Relaxed crystal structures

Ba2MnMoO6 (Fm-3m), relaxed in r2SCAN+U+rVV10:
{"group": "Fm-3m", "cell": {"a": 8.17}, "sites": [["Ba", "8c", 0.25, 0.25, 0.25], ["Mn", "4a", 0, 0, 0], ["Mo", "4b", 0.5, 0.5, 0.5], ["O", "24e", 0.2648, 0, 0]]}

MnMoO4·H2O (P-1), relaxed in r2SCAN+U+rVV10:
{"group": "P-1", "cell": {"a": 6.247, "b": 5.227, "c": 6.861, "alpha": 107.94, "beta": 78.88, "gamma": 108.57}, "sites": [["Mn", "2i", 0.8326, 0.1037, 0.2059], ["Mo", "2i", 0.2396, 0.7843, 0.2606], ["O", "2i", 0.0725, 0.8539, 0.1072], ["O", "2i", 0.2458, 1.016, 0.5115], ["O", "2i", 0.5156, 0.8049, 0.1286], ["O", "2i", 0.122, 0.4445, 0.2889], ["O", "2i", 0.6328, 0.4077, 0.29], ["H", "2i", 0.6729, 0.5979, 0.3808], ["H", "2i", 0.5595, 0.4174, 0.1808]]}

Mn2Mo3O8 (R3m), relaxed in r2SCAN+U+rVV10:
{"group": "R3m", "cell": {"a": 5.773, "c": 15.934}, "sites": [["Mn", "3a", 0, 0, 0.135], ["Mn", "3a", 0, 0, 0.4899], ["Mo", "9b", 0.5217, 0.4783, -0.0035], ["O", "3a", 0, 0, 0.7535], ["O", "3a", 0, 0, 0.2634], ["O", "9b", 0.1752, 0.8248, 0.0665], ["O", "9b", 0.8245, 0.1755, 0.9192]]}

MoO2 (P21/c), no spin, relaxed in r2SCAN+U+rVV10:
{"group": "P2_1/c", "cell": {"a": 5.549, "b": 4.89, "c": 5.63, "beta": 121.03}, "sites": [["Mo", "4e", 0.2291, 0.991, 0.0185], ["O", "4e", 0.116, 0.213, 0.2426], ["O", "4e", 0.3863, 0.6932, 0.294]]}

Sr2MnMoO6 (P21/c), relaxed in r2SCAN+U+rVV10:
{"group": "P2_1/n", "cell": {"a": 5.645, "b": 5.652, "c": 7.967, "beta": 90.1}, "sites": [["Sr", "4e", 0.9955, 0.0275, 0.2495], ["Mn", "2c", 0, 0.5, 0], ["Mo", "2b", 0.5, 0, 0], ["O", "4e", 0.0631, 0.488, 0.2636], ["O", "4e", 0.7026, 0.2692, 0.0336], ["O", "4e", 0.2328, 0.2051, 0.9677]]}

Mn2Mo2O7F2 (Imm2), relaxed in r2SCAN+U+rVV10:
{"group": "Imm2", "cell": {"a": 3.698, "b": 23.469, "c": 4.003}, "sites": [["Mn", "4d", 0, 0.6992, 0.5], ["Mo", "4d", 0, 0.0796, 0.1117], ["O", "2a", 0, 0, 0.0308], ["O", "4d", 0, 0.159, 0.0267], ["O", "4d", 0, 0.0787, 0.5383], ["O", "4d", 0, 0.582, 0.5285], ["F", "4d", 0, 0.728, 0.0024]]}

MnMoO4 (I41/a), relaxed in r2SCAN+U+rVV10:
{"group": "I4_1/a", "origin": 2, "cell": {"a": 5.005, "c": 10.814}, "sites": [["Mn", "4b", 0, 0.25, 0.625], ["Mo", "4a", 0, 0.25, 0.125], ["O", "16f", 0.1699, -0.0006, 0.2125]]}

Mg2MnMoO6 (R3), relaxed in r2SCAN+U+rVV10:
{"group": "R3", "cell": {"a": 5.152, "c": 13.865}, "sites": [["Mg", "3a", 0, 0, 0.65], ["Mg", "3a", 0, 0, 0.8645], ["Mn", "3a", 0, 0, 0.3664], ["Mo", "3a", 0, 0, 0.1583], ["O", "9b", 0.2896, -0.0091, 0.2511], ["O", "9b", 0.6697, 0.9579, 0.7581]]}

MnMoO4 (I-4), relaxed in r2SCAN+U+rVV10:
{"group": "I-4", "cell": {"a": 6.13, "c": 8.69}, "sites": [["Mn", "2a", 0, 0, 0], ["Mo", "2c", 0, 0.5, 0.25], ["O", "8g", 0.0181, 0.2658, 0.1328]]}

MnMoO4·H2O (C2/c), relaxed in r2SCAN+U+rVV10:
{"group": "C2/c", "cell": {"a": 7.207, "b": 8.621, "c": 7.988, "beta": 117.54}, "sites": [["Mn", "4b", 0, 0.5, 0], ["Mo", "4e", 0, 0.1736, 0.25], ["O", "8f", 0.1935, 0.0594, 0.4286], ["O", "8f", 0.1257, 0.2914, 0.15], ["O", "4e", 0, 0.6393, 0.25], ["H", "8f", 0.1235, 0.7079, 0.3006]]}
